Relaxed structures from a DFT study of gaseous Bi(SiH3); name: (silyl)bismuth

They can include metastable forms and fragments. An ion may have rearranged or come apart. Learned potentials proposed many of the starting structures.

The neutral form of Bi(SiH3) (1 Bi, 3 H and 1 Si atoms, triplet), relaxed in ωB97X-D3(BJ):
5
pbc="F F F"
Bi 0.875 -0.429 2.19
Si -0.074 0.036 -0.186
H -0.408 1.475 -0.348
H 0.917 -0.329 -1.231
H -1.31 -0.754 -0.425

The cation of Bi(SiH3) (1 Bi, 3 H and 1 Si atoms, charge +1, doublet), relaxed in ωB97X-D3(BJ):
5
pbc="F F F"
Bi 0.893 -0.438 2.1
Si -0.152 0.071 -0.259
H -0.405 1.52 -0.343
H 1.007 -0.372 -1.073
H -1.343 -0.782 -0.425

The anion of Bi(SiH3) (1 Bi, 3 H and 1 Si atoms, charge -1, doublet), relaxed in ωB97X-D3(BJ):
5
pbc="F F F"
Bi -1.223 -1.539 1.457
Si 0.081 0.069 -0.062
H 0.881 1.162 0.597
H 1.094 -0.523 -1.007
H -0.833 0.831 -0.984
